Relaxed crystal structures

CsOH (R3m), relaxed in r2SCAN:
{"group": "R3m", "cell": {"a": 4.771, "c": 9.681}, "sites": [["Cs", "3a", 0, 0, 0], ["O", "3a", 0, 0, 0.4637], ["H", "3a", 0, 0, 0.5629]]}

CsAu(OH)2 (P1), relaxed in r2SCAN:
{"group": "P1", "cell": {"a": 4.479, "b": 4.961, "c": 5.251, "alpha": 80.75, "beta": 69.37, "gamma": 80.11}, "sites": [["Cs", "1a", 0, 0, 0], ["Au", "1a", 0.5246, 0.4852, 0.5403], ["O", "1a", 0.6942, 0.6214, 0.7937], ["O", "1a", 0.3461, 0.3463, 0.2901], ["H", "1a", 0.5666, 0.5353, 0.9717], ["H", "1a", 0.116, 0.3988, 0.371]]}

CsAg(OH)2 (C2), relaxed in r2SCAN:
{"group": "C2", "cell": {"a": 7.539, "b": 4.634, "c": 6.021, "beta": 101.79}, "sites": [["Cs", "2a", 0, 0, 0], ["Ag", "2b", 0, 0.5054, 0.5], ["O", "4c", 0.1905, 0.5207, 0.2982], ["H", "4c", 0.2178, 0.9008, 0.6091]]}

CsAu(OH)2 (C2), relaxed in r2SCAN:
{"group": "C2", "cell": {"a": 7.85, "b": 4.757, "c": 5.777, "beta": 100.52}, "sites": [["Cs", "2a", 0, 0, 0], ["Au", "2b", 0, 0.5126, 0.5], ["O", "4c", 0.1843, 0.5126, 0.3006], ["H", "4c", 0.2278, 0.8925, 0.6091]]}

CsAu(OH)2 (P1), relaxed in r2SCAN:
{"group": "P1", "cell": {"a": 4.606, "b": 5.293, "c": 5.407, "alpha": 80.7, "beta": 66.13, "gamma": 89.67}, "sites": [["Cs", "1a", 0, 0, 0], ["Au", "1a", 0.6316, 0.5136, 0.7283], ["O", "1a", 0.4346, 0.6152, 0.1002], ["O", "1a", 0.8146, 0.4046, 0.3619], ["H", "1a", 0.5543, 0.5317, 0.2019], ["H", "1a", 0.0391, 0.4709, 0.278]]}

Cs2Te·3H2O (P3m1), relaxed in r2SCAN:
{"group": "P3m1", "cell": {"a": 6.784, "c": 5.779}, "sites": [["Te", "1a", 0, 0, 0], ["Cs", "1b", "1/3", "2/3", -0.0702], ["Cs", "1c", "2/3", "1/3", 0.4594], ["O", "3d", 0.1692, 0.8308, 0.4997], ["H", "3d", 0.1222, 0.8778, 0.359], ["H", "3d", 0.1139, 0.8861, 0.6272]]}

CsHTe·H2O (Cm), relaxed in r2SCAN:
{"group": "Cm", "cell": {"a": 9.221, "b": 5.419, "c": 5.755, "beta": 95.35}, "sites": [["Te", "2a", 0, 0, 0], ["Cs", "2a", 0.3099, 0, 0.5658], ["O", "2a", 0.6161, 0, 0.3671], ["H", "4b", 0.0907, 0.3599, 0.2629], ["H", "2a", 0.8375, 0, 1.1033]]}

CsHTe·H2O (P1), relaxed in r2SCAN:
{"group": "P1", "cell": {"a": 4.945, "b": 5.112, "c": 6.245, "alpha": 69.79, "beta": 88.47, "gamma": 77.1}, "sites": [["Cs", "1a", 0, 0, 0], ["O", "1a", 0.9919, 0.6293, 0.7114], ["H", "1a", 0.1188, 0.5554, 0.6122], ["H", "1a", 0.6834, 0.4218, 0.3663], ["H", "1a", 0.8341, 0.7625, 0.6119], ["Te", "1a", 0.4438, 0.2277, 0.4171]]}

CsOH (P3m1), relaxed in r2SCAN:
{"group": "P3m1", "cell": {"a": 4.521, "c": 3.754}, "sites": [["Cs", "1a", 0, 0, 0], ["O", "1b", "1/3", "2/3", 0.3816], ["H", "1b", "1/3", "2/3", 0.6373]]}

Cs2Li(OH)3 (P-62m), relaxed in r2SCAN:
{"group": "P-62m", "cell": {"a": 6.304, "c": 4.534}, "sites": [["Cs", "2c", "1/3", "2/3", 0], ["Li", "1b", 0, 0, 0.5], ["O", "3g", 0.2991, 0, 0.5], ["H", "3g", 0.4513, 0, 0.5]]}

CsAu(OH)2 (C2), relaxed in r2SCAN:
{"group": "C2", "cell": {"a": 10.075, "b": 4.507, "c": 6.344, "beta": 123.83}, "sites": [["Cs", "2a", 0, 0, 0], ["Au", "2b", 0, 0.5135, 0.5], ["O", "4c", 0.1573, 0.523, 0.4018], ["H", "4c", 0.2767, 0.8428, 0.5276]]}
